Relaxed structures from a DFT study of an adatom of Bi on free-standing monolayer 1T-PtS2

They can include metastable forms and reference structures, such as a clean host or a free molecule. Learned potentials proposed many of the starting structures, and made any amorphous part.

A slab (BiPt25S50, net moment 1 μB), relaxed in HSE06:
76
Lattice="17.6268 0 0 -8.8134 15.2653 0 0 0 18" pbc="T T F"
S 8.796 1.039 6.949
S 12.304 1.029 6.911
S 15.769 1.073 6.915
S 10.526 4.099 6.938
S 14.074 4.096 6.909
S 12.312 7.128 6.948
S 6.997 4.073 7.045
S -1.737 7.112 6.974
S 1.792 7.1 7.038
S 8.785 7.17 7.045
S -3.508 10.182 7.029
S 0.033 10.159 7
S 3.561 10.164 7.039
S -1.758 13.213 7.029
S 1.787 13.214 6.975
S 5.215 1.005 7.125
S 0.052 4.032 7.07
S 3.499 4.015 7.143
S 5.288 7.124 7.068
S 7.086 10.229 7.144
S 10.55 10.247 7.124
S 5.348 13.205 7.073
S -5.26 13.214 7.233
S 1.752 0.891 7.403
S 8.917 13.304 7.404
Pt 12.307 3.071 8.132
Pt 10.57 0.008 8.167
Pt 14.048 0.026 8.2
Pt 8.803 3.06 8.204
Pt 15.815 3.087 8.198
Pt 0.009 6.096 8.243
Pt 10.565 6.112 8.203
Pt 14.092 6.109 8.165
Pt -5.266 9.135 8.237
Pt -1.733 9.137 8.219
Pt 1.784 9.147 8.245
Pt 0.034 12.198 8.22
Pt 3.539 12.21 8.245
Pt -1.731 15.259 8.238
Pt 5.286 3.042 8.34
Pt 3.531 6.096 8.299
Pt 7.047 6.108 8.279
Pt 5.3 9.16 8.299
Pt 8.823 9.167 8.34
Pt -3.454 12.172 8.329
Pt 1.759 3.034 8.413
Pt 7.066 12.226 8.415
Pt 17.476 0.088 8.523
Pt -6.954 12.159 8.52
Pt -5.194 15.209 8.521
S 10.578 2.042 9.383
S 14.035 2.075 9.377
S -1.8 5.117 9.43
S 12.335 5.084 9.383
S -3.503 8.108 9.425
S 0.04 14.245 9.426
S 3.483 14.267 9.432
S 7.098 2.019 9.484
S 1.751 5.125 9.531
S 5.304 5.093 9.533
S 8.83 5.079 9.458
S 0.011 8.131 9.454
S 3.529 8.139 9.496
S 7.056 8.126 9.533
S 10.615 8.109 9.483
S -1.675 11.144 9.48
S 1.777 11.19 9.455
S 5.251 11.187 9.533
S -0.137 2.19 9.592
S -5.15 11.055 9.585
S -3.336 14.198 9.585
S 6.85 14.291 9.595
S 3.561 2.045 9.664
S 8.824 11.16 9.665
S -6.257 13.79 10.101
Bi -8.249 14.921 11.091

A slab (BiPt25S50, net moment 3 μB), relaxed in HSE06:
76
Lattice="17.6268 0 0 -8.8134 15.2653 0 0 0 18" pbc="T T F"
S 5.304 1.027 6.545
S 8.814 1.017 6.548
S 12.323 1.027 6.545
S 7.05 4.071 6.548
S 10.577 4.071 6.548
S 8.814 7.106 6.545
S 1.756 1.007 6.588
S 15.872 1.007 6.589
S 0 4.068 6.572
S 3.52 4.069 6.564
S 14.107 4.069 6.563
S -1.761 7.125 6.566
S 1.762 7.125 6.566
S 5.287 7.129 6.563
S 12.34 7.129 6.564
S -3.528 10.178 6.572
S 0 10.175 6.566
S 3.528 10.178 6.572
S 7.056 10.188 6.588
S 10.572 10.188 6.588
S -5.3 13.229 6.588
S -1.767 13.226 6.563
S 1.767 13.226 6.563
S 5.301 13.229 6.588
S 8.814 13.23 6.597
Pt 0 0.001 7.822
Pt 3.536 0.006 7.796
Pt 7.053 0.002 7.78
Pt 10.574 0.002 7.779
Pt 14.092 0.006 7.795
Pt -1.763 3.053 7.798
Pt 1.764 3.053 7.798
Pt 5.291 3.054 7.78
Pt 8.814 3.053 7.772
Pt 12.337 3.054 7.779
Pt -3.525 6.106 7.787
Pt 0 6.106 7.792
Pt 3.526 6.106 7.787
Pt 7.051 6.104 7.78
Pt 10.576 6.104 7.78
Pt 8.814 9.148 7.796
Pt -5.288 9.158 7.798
Pt -1.762 9.159 7.792
Pt 1.763 9.159 7.792
Pt 5.289 9.158 7.798
Pt -7.049 12.211 7.822
Pt -3.525 12.213 7.798
Pt 0 12.212 7.787
Pt 3.525 12.213 7.798
Pt 7.05 12.211 7.822
S 0 2.043 9.032
S 3.536 2.041 9.015
S 7.055 2.038 9
S 10.573 2.038 9
S 14.091 2.042 9.015
S -1.765 5.091 9.015
S 1.765 5.091 9.015
S 5.29 5.087 9.008
S 8.814 5.084 9
S 12.337 5.087 9.008
S -3.524 8.138 9.015
S 0 8.142 9.015
S 3.525 8.138 9.015
S 7.051 8.129 9.015
S 10.576 8.129 9.015
S -5.281 11.191 9.032
S -1.759 11.195 9.015
S 1.76 11.196 9.015
S 5.282 11.191 9.032
S 0 14.25 9.008
S -3.514 14.254 9.015
S 3.515 14.254 9.015
S 8.814 11.204 9.063
S -7.059 14.243 9.064
S 7.06 14.242 9.065
Bi 8.812 13.236 11.455

A slab (BiPt25S50, charge -1), relaxed in r2SCAN+rVV10:
76
Lattice="17.6178 0 0 -8.8089 15.2574 0 0 0 18" pbc="T T F"
S 5.295 7.113 6.949
S 8.798 7.114 6.949
S 7.046 4.035 6.959
S -0.014 4.053 7.039
S 3.552 4.06 6.959
S 10.541 4.06 6.958
S 14.107 4.053 7.038
S -1.762 7.143 7.003
S 1.765 7.145 6.992
S 12.329 7.145 6.991
S 1.84 1.01 7.052
S 5.284 0.972 7.063
S 8.809 0.972 7.063
S 12.251 1.011 7.051
S -3.532 10.199 7.069
S 0.008 10.199 7.069
S -1.762 13.221 7.105
S 3.535 10.239 7.153
S 10.558 10.239 7.153
S 7.047 10.26 7.163
S -5.355 13.214 7.203
S 1.831 13.214 7.203
S 15.856 0.949 7.367
S 5.431 13.227 7.607
S 8.662 13.228 7.608
Pt 5.293 3.045 8.239
Pt 8.8 3.045 8.239
Pt -3.529 6.119 8.244
Pt 0.004 6.119 8.244
Pt 3.532 6.099 8.208
Pt 7.047 6.08 8.198
Pt 10.561 6.099 8.208
Pt 1.793 3.078 8.258
Pt 12.3 3.079 8.258
Pt 5.27 9.11 8.31
Pt 8.823 9.11 8.31
Pt -5.282 9.153 8.305
Pt -1.762 9.161 8.286
Pt 1.758 9.153 8.306
Pt -1.762 15.25 8.335
Pt 3.533 0.001 8.388
Pt 10.561 0.001 8.388
Pt -1.762 3.099 8.369
Pt -3.526 12.204 8.36
Pt 0.002 12.204 8.36
Pt 3.529 12.191 8.546
Pt 10.564 12.19 8.545
Pt 0.042 0.076 8.622
Pt 14.051 0.076 8.62
Pt 7.046 11.987 8.842
S 3.545 2.087 9.531
S 7.047 2.056 9.521
S 10.548 2.087 9.53
S 1.781 5.123 9.48
S 5.289 5.086 9.453
S 8.805 5.086 9.453
S 12.312 5.123 9.479
S -1.762 5.169 9.518
S -3.518 8.124 9.513
S -0.007 8.124 9.513
S 3.508 8.074 9.512
S 7.046 8.058 9.498
S 10.586 8.074 9.512
S 0.089 2.225 9.631
S 14.004 2.225 9.63
S -5.223 11.133 9.633
S 1.699 11.133 9.634
S -1.762 11.168 9.57
S -3.502 14.234 9.623
S -0.023 14.234 9.623
S 5.154 10.935 9.796
S 8.938 10.935 9.796
S -6.966 14.279 9.763
S 3.443 14.28 9.762
Bi 7.046 15.235 10.662
S 7.041 12.84 11.051

A slab (BiPt25S50, charge -1), relaxed in r2SCAN+rVV10:
76
Lattice="17.6178 0 0 -8.8089 15.2574 0 0 0 18" pbc="T T F"
S 8.78 1.052 6.942
S 12.249 1.057 6.869
S 15.77 1.068 6.888
S 10.504 4.107 6.935
S 14.022 4.12 6.871
S 12.288 7.128 6.942
S 6.988 4.08 7.048
S -1.743 7.109 6.961
S 1.788 7.099 7.036
S 8.77 7.165 7.047
S -3.517 10.175 7.015
S 0.028 10.156 6.987
S 3.555 10.16 7.037
S -1.761 13.216 7.015
S 1.782 13.214 6.962
S 5.22 1.031 7.108
S 0.055 4.029 7.063
S 3.49 4.017 7.149
S 5.279 7.125 7.078
S 10.525 10.222 7.107
S 5.35 13.195 7.065
S 7.076 10.229 7.151
S -5.26 13.209 7.21
S 1.734 0.896 7.393
S 8.9 13.308 7.394
Pt 12.289 3.077 8.139
Pt 10.555 0.015 8.173
Pt 14.041 0.028 8.184
Pt 8.788 3.064 8.227
Pt 15.805 3.085 8.185
Pt 10.549 6.115 8.227
Pt 14.074 6.109 8.173
Pt -1.741 9.135 8.226
Pt 0.028 12.198 8.227
Pt 7.067 0 8.253
Pt 0.001 6.092 8.255
Pt 3.519 6.096 8.326
Pt 7.034 6.111 8.311
Pt -5.275 9.137 8.252
Pt 1.775 9.147 8.261
Pt 5.29 9.163 8.326
Pt -3.459 12.169 8.331
Pt 3.534 12.212 8.255
Pt 1.748 3.027 8.439
Pt 5.274 3.046 8.365
Pt 8.809 9.167 8.364
Pt 7.062 12.23 8.441
Pt 17.447 0.1 8.536
Pt -6.956 12.165 8.514
Pt -5.204 15.2 8.514
S 10.567 2.041 9.418
S 14.022 2.076 9.38
S -1.812 5.107 9.446
S 12.325 5.086 9.418
S 3.481 14.274 9.446
S 7.085 2.017 9.526
S 8.817 5.081 9.506
S -3.503 8.108 9.458
S 0 8.13 9.486
S 3.514 8.143 9.542
S 10.606 8.113 9.525
S -1.68 11.142 9.506
S 1.768 11.193 9.486
S 0.036 14.238 9.459
S -0.152 2.186 9.634
S 1.736 5.124 9.573
S 5.286 5.094 9.587
S 7.042 8.133 9.587
S -5.151 11.061 9.609
S 5.239 11.192 9.575
S -3.346 14.188 9.61
S 6.841 14.297 9.637
S 3.546 2.026 9.703
S 8.829 11.174 9.704
S -6.305 13.812 10.115
Bi -8.253 14.928 11.131

A slab (BiPt25S50, charge -1, net moment 2 μB), relaxed in r2SCAN+rVV10:
76
Lattice="17.6178 0 0 -8.8089 15.2574 0 0 0 18" pbc="T T F"
S 8.792 1.04 6.944
S 12.289 1.031 6.902
S 15.757 1.076 6.901
S 10.511 4.105 6.921
S 14.063 4.102 6.902
S 12.306 7.126 6.945
S 6.998 4.073 7.03
S -1.737 7.111 6.971
S 1.789 7.095 7.034
S 5.289 7.12 7.045
S 8.783 7.164 7.031
S -3.507 10.179 7.027
S 0.03 10.155 6.997
S 3.56 10.163 7.033
S -1.759 13.208 7.026
S 1.783 13.209 6.969
S 5.215 1.004 7.116
S 0.054 4.027 7.072
S 3.546 4.04 7.087
S 7.085 10.173 7.089
S 10.549 10.241 7.116
S 5.349 13.198 7.07
S -5.26 13.211 7.223
S 1.749 0.883 7.371
S 8.92 13.304 7.37
Pt 12.299 3.072 8.146
Pt 10.563 0.008 8.183
Pt 14.042 0.03 8.213
Pt 8.801 3.059 8.218
Pt 15.804 3.083 8.215
Pt 10.562 6.109 8.218
Pt 14.085 6.107 8.184
Pt -1.733 9.134 8.239
Pt 0.033 12.194 8.238
Pt 5.287 3.043 8.344
Pt 0.009 6.092 8.261
Pt 3.527 6.086 8.305
Pt 7.043 6.108 8.285
Pt -5.265 9.133 8.257
Pt 1.786 9.142 8.26
Pt 5.303 9.163 8.305
Pt 8.819 9.161 8.344
Pt -3.457 12.169 8.347
Pt 3.538 12.206 8.259
Pt -1.731 15.254 8.256
Pt 1.777 3.042 8.409
Pt 7.063 12.2 8.408
Pt 17.471 0.087 8.489
Pt -6.959 12.16 8.524
Pt -5.199 15.207 8.524
S 10.575 2.041 9.422
S 14.031 2.071 9.419
S 12.329 5.081 9.422
S 7.095 2.021 9.523
S -1.799 5.11 9.467
S 8.826 5.078 9.488
S -3.5 8.104 9.466
S 0.013 8.129 9.492
S 3.53 8.135 9.534
S 10.608 8.105 9.523
S -1.674 11.14 9.522
S 1.777 11.184 9.491
S 0.042 14.239 9.465
S 3.485 14.263 9.466
S -0.154 2.164 9.634
S 1.754 5.133 9.569
S 5.299 5.092 9.555
S 7.05 8.125 9.555
S -5.151 11.056 9.622
S 5.241 11.175 9.569
S -3.339 14.193 9.622
S 6.858 14.308 9.63
S 3.558 2.056 9.681
S 8.808 11.152 9.681
S -6.297 13.809 10.12
Bi -8.318 14.978 11.099

A slab (BiPt25S50, charge -1), relaxed in HSE06:
76
Lattice="17.6268 0 0 -8.8134 15.2653 0 0 0 18" pbc="T T F"
S 7.051 4.044 6.976
S 3.553 4.068 6.978
S 10.549 4.068 6.977
S -1.762 7.149 7.018
S 5.298 7.122 6.969
S 8.804 7.122 6.969
S 1.767 7.152 7.01
S 12.336 7.152 7.009
S 1.855 1.023 7.059
S 5.289 0.979 7.077
S 8.813 0.979 7.077
S 12.247 1.023 7.058
S -0.014 4.058 7.056
S 14.116 4.058 7.056
S -3.533 10.206 7.082
S 0.009 10.206 7.083
S -1.762 13.231 7.117
S 3.538 10.247 7.169
S 10.564 10.247 7.168
S 7.051 10.26 7.175
S -5.355 13.223 7.215
S 1.831 13.222 7.216
S 15.865 0.953 7.382
S 5.433 13.235 7.617
S 8.67 13.235 7.616
Pt 5.298 3.051 8.234
Pt 8.805 3.051 8.234
Pt -3.529 6.126 8.239
Pt 0.005 6.126 8.24
Pt 3.534 6.106 8.207
Pt 7.051 6.089 8.196
Pt 10.568 6.106 8.206
Pt 1.796 3.085 8.255
Pt 12.306 3.085 8.254
Pt 5.274 9.119 8.307
Pt 8.828 9.119 8.307
Pt -5.284 9.162 8.3
Pt -1.762 9.168 8.279
Pt 1.759 9.162 8.301
Pt -1.762 15.262 8.328
Pt 3.539 0.006 8.378
Pt 10.563 0.006 8.378
Pt -1.762 3.101 8.365
Pt -3.527 12.213 8.352
Pt 0.002 12.213 8.353
Pt 3.531 12.2 8.538
Pt 10.571 12.2 8.537
Pt 0.048 0.08 8.609
Pt 14.055 0.081 8.608
Pt 7.051 11.999 8.833
S 5.292 5.093 9.43
S 8.81 5.093 9.43
S 3.549 2.091 9.504
S 7.051 2.06 9.495
S 10.553 2.091 9.503
S 1.781 5.13 9.458
S 12.322 5.13 9.457
S -1.762 5.174 9.493
S -3.518 8.132 9.487
S -0.006 8.132 9.487
S 3.511 8.086 9.49
S 7.051 8.067 9.477
S 10.592 8.086 9.489
S -1.762 11.177 9.542
S 0.088 2.224 9.605
S 14.014 2.224 9.604
S -5.224 11.142 9.607
S 1.7 11.142 9.607
S -3.501 14.242 9.595
S -0.024 14.242 9.595
S -6.964 14.289 9.731
S 3.44 14.29 9.731
S 5.165 10.951 9.768
S 8.938 10.95 9.767
Bi 7.051 15.241 10.635
S 7.05 12.856 11.031

A slab (BiPt25S50, charge -2, net moment 1 μB), relaxed in r2SCAN+rVV10:
76
Lattice="17.6178 0 0 -8.8089 15.2574 0 0 0 18" pbc="T T F"
S 8.779 1.045 6.941
S 12.25 1.053 6.86
S 15.785 1.059 6.901
S 10.5 4.107 6.923
S 14.029 4.118 6.861
S -1.752 7.115 6.948
S 12.296 7.132 6.928
S 1.789 7.105 7.04
S 8.774 7.176 7.042
S -3.518 10.162 7.002
S 0.039 10.153 6.978
S 3.557 10.16 7.045
S -1.757 13.218 7.004
S 1.782 13.217 6.961
S 5.215 1.03 7.127
S 0.056 4.025 7.065
S 6.98 4.074 7.051
S 5.28 7.125 7.098
S 10.525 10.227 7.119
S 5.358 13.196 7.076
S 3.484 4.011 7.159
S 7.072 10.234 7.162
S -5.26 13.197 7.199
S 1.736 0.892 7.422
S 8.905 13.309 7.419
Pt 12.29 3.077 8.127
Pt 10.557 0.015 8.171
Pt 14.043 0.029 8.19
Pt 8.788 3.068 8.223
Pt 15.807 3.085 8.187
Pt 10.546 6.114 8.219
Pt 14.077 6.11 8.163
Pt -5.271 9.134 8.248
Pt -1.738 9.134 8.219
Pt 0.03 12.202 8.223
Pt 0.001 6.093 8.255
Pt 3.517 6.1 8.338
Pt 7.039 6.111 8.318
Pt 1.776 9.147 8.266
Pt 5.289 9.164 8.34
Pt -3.46 12.173 8.328
Pt 3.534 12.213 8.262
Pt -1.736 15.25 8.255
Pt 5.269 3.052 8.376
Pt 8.803 9.166 8.372
Pt 1.744 3.033 8.453
Pt -6.949 12.169 8.534
Pt 7.066 12.232 8.461
Pt -5.207 15.186 8.535
Pt 17.438 0.102 8.56
S 10.569 2.046 9.409
S 14.018 2.08 9.378
S -1.815 5.109 9.444
S 12.325 5.085 9.405
S 3.481 14.278 9.449
S 7.088 2.024 9.527
S 8.815 5.08 9.508
S -3.499 8.102 9.452
S 0 8.133 9.487
S 10.606 8.11 9.52
S -1.68 11.142 9.496
S 1.769 11.192 9.493
S 0.049 14.236 9.466
S -0.158 2.198 9.65
S 1.742 5.126 9.586
S 5.278 5.089 9.604
S 7.039 8.143 9.605
S 3.507 8.161 9.567
S -5.142 11.055 9.609
S 5.238 11.193 9.588
S -3.339 14.188 9.613
S 3.545 2.052 9.722
S 8.82 11.163 9.722
S 6.832 14.296 9.663
S -6.293 13.798 10.143
Bi -8.267 14.889 11.14

A slab (BiPt25S50, charge -2, net moment 1 μB), relaxed in r2SCAN+rVV10:
76
Lattice="17.6178 0 0 -8.8089 15.2574 0 0 0 18" pbc="T T F"
S 8.779 1.054 6.94
S 12.248 1.056 6.863
S 15.778 1.064 6.892
S 10.499 4.114 6.92
S 14.022 4.126 6.862
S 12.291 7.132 6.942
S 6.991 4.085 7.04
S -1.74 7.113 6.965
S 1.786 7.098 7.045
S 8.769 7.167 7.04
S -3.516 10.181 7.021
S 0.026 10.156 6.996
S 3.559 10.163 7.047
S -1.762 13.217 7.021
S 1.779 13.211 6.962
S 5.218 1.029 7.113
S 0.066 4.025 7.081
S 3.525 4.039 7.116
S 5.277 7.127 7.066
S 7.085 10.202 7.119
S 10.532 10.227 7.111
S 5.352 13.189 7.073
S -5.268 13.219 7.217
S 1.735 0.877 7.39
S 8.917 13.321 7.389
Pt 12.289 3.078 8.131
Pt 10.556 0.015 8.172
Pt 14.045 0.027 8.185
Pt 8.792 3.066 8.222
Pt 15.807 3.082 8.188
Pt 10.552 6.115 8.221
Pt 14.076 6.11 8.174
Pt -1.741 9.137 8.236
Pt 0.026 12.199 8.234
Pt 7.068 0.003 8.256
Pt 0.002 6.092 8.263
Pt 3.514 6.087 8.325
Pt 7.031 6.116 8.304
Pt -5.273 9.139 8.257
Pt 1.781 9.145 8.269
Pt 5.298 9.176 8.326
Pt -3.46 12.171 8.34
Pt 3.534 12.214 8.261
Pt 1.763 3.037 8.439
Pt 5.278 3.049 8.359
Pt 8.812 9.167 8.359
Pt 7.055 12.213 8.434
Pt 17.455 0.1 8.531
Pt -6.958 12.17 8.52
Pt -5.204 15.204 8.524
S 10.571 2.043 9.415
S 14.022 2.075 9.379
S -1.814 5.103 9.448
S 12.326 5.083 9.414
S 3.484 14.279 9.446
S 7.089 2.023 9.528
S 8.82 5.082 9.498
S -3.501 8.105 9.465
S 0.004 8.132 9.495
S 10.603 8.11 9.529
S -1.676 11.141 9.521
S 1.767 11.192 9.493
S 0.039 14.241 9.461
S 1.737 5.149 9.594
S 5.287 5.096 9.578
S 3.516 8.134 9.554
S 7.043 8.138 9.578
S -5.153 11.064 9.618
S 5.22 11.189 9.596
S -3.345 14.189 9.619
S 6.847 14.314 9.642
S 3.548 2.042 9.695
S -0.173 2.169 9.655
S 8.815 11.168 9.693
S -6.314 13.821 10.126
Bi -8.263 14.966 11.138

A slab (BiPt25S50, charge -2, net moment 3 μB), relaxed in r2SCAN+rVV10:
76
Lattice="17.6178 0 0 -8.8089 15.2574 0 0 0 18" pbc="T T F"
S 8.794 1.037 6.947
S 12.293 1.025 6.904
S 15.772 1.069 6.92
S 10.502 4.098 6.915
S 14.062 4.094 6.9
S -1.751 7.115 6.948
S 12.306 7.119 6.926
S 6.991 4.059 7.032
S 1.788 7.098 7.034
S 8.794 7.168 7.006
S -3.509 10.167 7.006
S 0.037 10.155 6.99
S 3.561 10.165 7.033
S -1.754 13.211 7.018
S 1.786 13.212 6.971
S 5.218 1.009 7.131
S 0.051 4.025 7.064
S 3.522 4.025 7.109
S 5.293 7.117 7.055
S 7.077 10.143 7.075
S 10.546 10.242 7.112
S 5.356 13.208 7.086
S -5.259 13.15 7.172
S 1.755 0.89 7.405
S 8.917 13.306 7.403
Pt 12.298 3.073 8.146
Pt 10.565 0.007 8.188
Pt 14.045 0.034 8.227
Pt 8.796 3.058 8.22
Pt 15.806 3.086 8.218
Pt 10.56 6.102 8.208
Pt 14.085 6.107 8.173
Pt -5.266 9.127 8.24
Pt -1.73 9.128 8.227
Pt 0.035 12.193 8.234
Pt 0.004 6.098 8.256
Pt 3.523 6.087 8.31
Pt 7.05 6.111 8.284
Pt 1.786 9.143 8.26
Pt 8.808 9.149 8.339
Pt 5.301 9.158 8.307
Pt -3.457 12.167 8.331
Pt 3.542 12.207 8.265
Pt -1.729 15.249 8.258
Pt 1.768 3.049 8.423
Pt 5.276 3.04 8.355
Pt 7.074 12.199 8.424
Pt 17.467 0.095 8.521
Pt -6.951 12.161 8.53
Pt -5.2 15.185 8.539
S 10.575 2.045 9.422
S 14.034 2.077 9.429
S 12.333 5.085 9.42
S 7.09 2.018 9.524
S -1.803 5.115 9.462
S 8.824 5.08 9.483
S -3.498 8.101 9.451
S 0.017 8.132 9.494
S 3.525 8.141 9.54
S 10.607 8.101 9.508
S -1.677 11.138 9.512
S 1.778 11.184 9.492
S 0.047 14.231 9.47
S 3.487 14.264 9.475
S -0.145 2.194 9.643
S 1.753 5.131 9.581
S 5.281 5.084 9.568
S 7.042 8.132 9.57
S -5.141 11.047 9.606
S 5.252 11.17 9.566
S -3.341 14.182 9.611
S 3.548 2.117 9.722
S 8.809 11.13 9.69
S 6.849 14.339 9.675
S -6.278 13.775 10.137
Bi -8.297 14.942 11.1

A slab (BiPt25S50, charge +2, net moment 1 μB), relaxed in HSE06:
76
Lattice="17.6268 0 0 -8.8134 15.2653 0 0 0 18" pbc="T T F"
S 5.311 0.99 6.738
S 3.537 4.056 6.703
S 7.086 4.057 6.702
S 10.621 4.07 6.749
S 1.772 7.138 6.733
S 5.312 7.134 6.704
S 8.852 7.139 6.733
S 1.734 0.978 6.796
S 8.888 0.979 6.792
S 12.362 1.014 6.786
S 15.889 1.013 6.789
S 0.003 4.069 6.752
S 14.126 4.07 6.773
S -1.746 7.137 6.771
S 12.369 7.137 6.771
S -3.502 10.185 6.797
S 0.02 10.197 6.794
S 3.538 10.206 6.774
S 7.086 10.207 6.775
S 10.603 10.197 6.796
S -5.277 13.216 6.794
S -1.727 13.215 6.792
S 1.802 13.241 6.838
S 5.312 13.195 6.776
S 8.821 13.242 6.842
Pt 5.312 3.051 7.931
Pt 3.549 6.1 7.928
Pt 7.074 6.1 7.928
Pt 3.549 0.003 7.989
Pt 7.075 0.003 7.987
Pt 14.125 0.008 7.979
Pt -1.733 3.066 8.003
Pt 1.79 3.058 7.96
Pt 8.834 3.058 7.957
Pt 12.356 3.066 8.001
Pt -3.502 6.113 7.995
Pt 0.024 6.11 7.974
Pt 10.6 6.11 7.973
Pt 5.312 9.135 7.963
Pt -5.264 9.162 8.011
Pt -1.739 9.162 8.011
Pt 1.785 9.152 7.989
Pt 8.839 9.152 7.99
Pt -7.028 12.214 8.043
Pt -3.502 12.214 8.018
Pt 0.024 12.214 8.04
Pt 3.561 12.172 8.045
Pt 7.063 12.172 8.047
Pt 0.038 0.029 8.073
Pt 10.584 0.029 8.068
S 5.312 5.082 9.145
S 14.124 2.033 9.229
S 0.042 2.079 9.245
S 3.561 2.057 9.185
S 7.064 2.057 9.183
S 10.581 2.079 9.241
S -1.73 5.095 9.215
S 1.806 5.084 9.168
S 8.818 5.083 9.167
S 12.354 5.095 9.214
S -3.501 8.137 9.229
S 0.036 8.13 9.212
S 3.56 8.11 9.179
S 7.063 8.11 9.18
S 10.588 8.13 9.213
S -5.261 11.195 9.248
S -1.741 11.196 9.247
S -3.501 14.277 9.211
S 5.311 11.137 9.25
S 1.788 11.168 9.259
S 8.835 11.167 9.262
S 3.614 14.213 9.29
S 7.005 14.214 9.293
S -7.009 14.266 9.267
S 0.006 14.266 9.263
Bi 5.306 14.341 11.298

A slab (BiPt25S50, charge +1), relaxed in HSE06:
76
Lattice="17.6268 0 0 -8.8134 15.2653 0 0 0 18" pbc="T T F"
S 15.689 1.119 6.981
S 10.541 4.091 7.044
S 8.8 1.017 7.075
S 12.329 1.006 7.066
S 7.006 4.059 7.124
S 14.107 4.085 7.065
S -1.736 7.114 7.112
S 1.782 7.102 7.141
S 5.289 7.123 7.138
S 12.333 7.136 7.074
S 8.801 7.168 7.124
S 0.027 10.161 7.136
S 3.554 10.171 7.141
S 1.785 13.212 7.112
S 5.213 0.977 7.231
S 0.031 4.031 7.174
S 3.505 4.017 7.207
S -3.501 10.186 7.168
S 7.086 10.222 7.207
S 10.574 10.262 7.231
S -1.758 13.204 7.168
S 5.338 13.223 7.174
S -5.258 13.213 7.349
S 1.78 0.899 7.414
S 8.925 13.274 7.414
Pt 10.573 0.003 8.304
Pt 14.043 0.039 8.339
Pt 8.805 3.056 8.304
Pt 12.308 3.071 8.258
Pt 15.801 3.085 8.339
Pt 7.054 6.104 8.347
Pt 10.57 6.112 8.304
Pt 14.097 6.108 8.303
Pt 17.468 0.092 8.433
Pt 5.293 3.039 8.416
Pt 0.013 6.093 8.363
Pt 3.539 6.094 8.376
Pt -5.264 9.14 8.364
Pt -1.731 9.137 8.359
Pt 1.787 9.145 8.359
Pt 5.305 9.154 8.376
Pt 8.828 9.162 8.416
Pt 0.035 12.196 8.359
Pt 3.544 12.208 8.363
Pt -1.735 15.254 8.365
Pt 1.786 3.03 8.471
Pt -3.459 12.174 8.465
Pt 7.082 12.203 8.471
Pt -6.965 12.171 8.619
Pt -5.21 15.212 8.619
S 10.575 2.052 9.506
S 14.027 2.079 9.527
S 8.826 5.081 9.543
S 12.324 5.081 9.505
S 7.093 2.031 9.584
S -1.786 5.116 9.577
S 1.773 5.106 9.618
S 5.316 5.09 9.601
S -3.509 8.107 9.559
S 0.024 8.123 9.579
S 3.547 8.129 9.584
S 7.063 8.117 9.601
S 10.602 8.107 9.584
S -1.679 11.146 9.62
S 1.791 11.183 9.579
S 5.278 11.177 9.618
S 0.039 14.251 9.56
S 3.49 14.255 9.578
S 3.562 2.058 9.74
S -0.06 2.154 9.682
S -5.173 11.071 9.713
S 8.813 11.152 9.74
S -3.361 14.21 9.713
S 6.919 14.24 9.683
S -6.336 13.834 10.227
Bi -8.439 15.049 11.019

A slab (BiPt25S50, net moment 1 μB), relaxed in HSE06:
76
Lattice="17.6268 0 0 -8.8134 15.2653 0 0 0 18" pbc="T T F"
S 7.052 4.032 7.007
S 3.545 4.053 7.008
S 10.559 4.053 7.009
S 5.297 7.118 6.991
S 8.807 7.118 6.993
S -1.762 7.157 7.047
S 1.766 7.154 7.032
S 12.337 7.154 7.033
S 1.799 0.996 7.124
S 5.28 0.967 7.116
S 8.822 0.967 7.115
S 12.305 0.996 7.125
S -0.009 4.07 7.061
S 14.112 4.07 7.062
S -3.533 10.21 7.115
S 0.008 10.21 7.114
S 3.536 10.242 7.177
S 10.567 10.242 7.179
S 7.052 10.258 7.183
S -5.358 13.223 7.233
S -1.763 13.229 7.15
S 1.833 13.223 7.231
S 15.865 0.99 7.304
S 5.431 13.226 7.561
S 8.671 13.228 7.566
Pt 3.534 6.101 8.227
Pt 7.052 6.083 8.218
Pt 10.569 6.101 8.228
Pt 5.295 3.045 8.266
Pt 8.808 3.044 8.267
Pt 1.79 3.079 8.275
Pt 12.314 3.078 8.276
Pt -3.53 6.129 8.262
Pt 0.006 6.13 8.261
Pt 5.277 9.116 8.318
Pt 8.826 9.116 8.32
Pt -5.287 9.162 8.324
Pt -1.762 9.172 8.31
Pt 1.762 9.162 8.322
Pt 3.515 0.004 8.406
Pt 10.587 0.003 8.404
Pt -1.762 3.113 8.354
Pt -3.531 12.215 8.381
Pt 0.007 12.215 8.379
Pt -1.762 15.258 8.363
Pt 3.542 12.197 8.533
Pt 10.56 12.198 8.536
Pt -0.004 0.079 8.573
Pt 14.107 0.077 8.569
Pt 7.051 12.019 8.809
S 3.538 2.089 9.537
S 7.051 2.061 9.527
S 10.565 2.088 9.538
S 1.78 5.118 9.473
S 5.292 5.089 9.454
S 8.81 5.089 9.455
S 12.323 5.117 9.474
S -1.762 5.167 9.51
S -3.522 8.132 9.514
S -0.002 8.132 9.513
S 3.518 8.083 9.504
S 7.051 8.065 9.492
S 10.585 8.083 9.505
S 0.056 2.211 9.611
S 14.049 2.209 9.612
S -5.243 11.149 9.626
S 1.719 11.149 9.624
S -1.762 11.184 9.571
S -3.517 14.252 9.617
S -0.006 14.252 9.616
S -7.019 14.287 9.74
S 3.495 14.285 9.737
S 5.18 10.96 9.762
S 8.92 10.96 9.763
Bi 15.864 0.025 10.738
S 7.049 12.908 11.009
